Relaxed surfaces of NiO2 (Fd-3m)

Miller indices refer to the conventional cell with roughly a = 7.9 Å. A slab's termination, or an adsorbate's site, needn't be the most stable one. Unless it was free, the lattice is the bulk crystal's, which may come from another functional.

A (311) slab (20 Ni and 40 O atoms), relaxed in r2SCAN+U with the first 24 atoms held:
60
Lattice="5.5379 0 0 -2.7689 9.1836 0 0 0 26.4084" pbc="T T F"
Ni 1.384 4.592 11.154
O 1.384 1.429 11.713
O 0.146 5.888 11.65
O 2.623 5.888 11.65
O 4.153 1.34 11.9
Ni 0 2.505 12.334
Ni 2.769 2.505 12.334
Ni 1.384 7.096 12.334
O 1.384 3.669 12.769
O 4.153 3.581 12.956
O 0.146 8.305 13.018
O 2.623 8.305 13.018
Ni 4.153 0.417 13.515
O -0.146 1.714 14.012
O 2.915 1.714 14.012
O 1.384 6.438 14.074
O -1.384 6.35 14.261
Ni 4.153 2.922 14.696
Ni 0 7.514 14.696
Ni 2.769 7.514 14.696
O 1.384 8.678 15.13
O -1.384 8.59 15.317
O -0.146 4.13 15.38
O 2.915 4.13 15.38
O 4.153 0.611 7.061
O 1.384 0.479 7.168
Ni -0.038 1.604 7.675
Ni 2.807 1.604 7.675
O 4.153 2.73 7.968
O 1.384 2.721 8.212
O -0.091 7.551 8.368
O 2.86 7.551 8.368
Ni -1.384 8.692 8.778
O 0.145 0.88 9.296
O 2.624 0.88 9.296
O -1.384 5.752 9.262
O 1.384 5.529 9.541
Ni 1.384 2.087 9.968
Ni -0.001 6.706 9.97
Ni 2.77 6.706 9.97
O -1.384 7.862 10.42
O 1.384 7.777 10.632
O 0.141 3.293 10.658
O 2.628 3.293 10.658
Ni -1.384 5.443 15.875
O -0.148 6.72 16.384
O 2.917 6.72 16.384
O 4.153 2.273 16.457
O 1.384 2.209 16.606
Ni -1.384 7.977 17.01
Ni -0.003 3.363 17.061
Ni 2.772 3.363 17.061
O 4.153 4.52 17.51
O 1.384 4.515 17.571
O -2.548 9.118 17.729
O -0.221 9.118 17.729
Ni 1.384 1.187 18.112
O 0.138 2.523 18.765
O 2.631 2.523 18.765
Ni 1.384 3.633 19.311

A (111) slab (24 Ni and 48 O atoms), relaxed in r2SCAN+U with the first 32 atoms held:
72
Lattice="5.5379 0 0 0 9.5919 0 0 0 27.545" pbc="T T F"
O 4.153 0.968 11.512
O 2.915 3.113 11.512
O 5.392 3.113 11.512
O 1.384 5.764 11.512
O 0.146 7.909 11.512
O 2.623 7.909 11.512
O 1.384 0.799 11.631
O 4.153 5.595 11.631
Ni 0 1.599 12.582
Ni 2.769 1.599 12.582
Ni 4.153 3.997 12.582
Ni 0 6.395 12.582
Ni 2.769 6.395 12.582
Ni 1.384 8.793 12.582
O 4.153 2.398 13.534
O 1.384 7.194 13.534
O 0.146 0.084 13.653
O 2.623 0.084 13.653
O 1.384 2.229 13.653
O 2.915 4.88 13.653
O 5.392 4.88 13.653
O 4.153 7.025 13.653
Ni 1.384 0.799 14.843
Ni 4.153 5.595 14.843
O 0.146 1.514 16.033
O 2.623 1.514 16.033
O 4.153 4.166 16.033
O 2.915 6.31 16.033
O 5.392 6.31 16.033
O 1.384 8.961 16.033
O 1.384 3.997 16.153
O 4.153 8.793 16.153
O 2.157 4.447 6.964
O 4.045 2.396 7.139
O 1.298 7.076 7.087
O 4.143 7.256 7.058
O 2.828 9.518 7.062
Ni 2.732 7.947 7.983
Ni 3.959 0.782 8.081
Ni 2.619 3.18 8.108
Ni 5.437 3.169 8.093
Ni 1.315 5.5 8.096
Ni 5.454 7.83 8.06
O 4.098 8.749 8.938
O 1.233 3.92 9.035
O 5.331 1.61 9.094
O 2.58 6.435 9.115
O 1.324 8.581 9.069
O 2.862 1.666 9.211
O 4.064 3.852 9.157
O 0.113 6.448 9.195
Ni 4.143 2.393 10.326
Ni 1.38 7.193 10.312
Ni 1.387 2.395 17.102
Ni 0 4.796 17.103
Ni 2.773 4.795 17.103
Ni 4.159 7.197 17.105
Ni 0 9.587 17.105
Ni 2.769 9.591 17.102
O 1.383 0.798 18.066
O 4.153 5.599 18.068
O 5.447 8.047 18.143
O 4.146 0.615 18.173
O 0.164 3.298 18.182
O 2.666 3.256 18.156
O 1.379 5.402 18.184
O 2.927 8.091 18.175
Ni 1.473 3.947 19.353
Ni 4.237 8.745 19.369
O 2.136 3.606 20.769
O 4.713 8.443 20.987
O 3.586 9.085 21.144
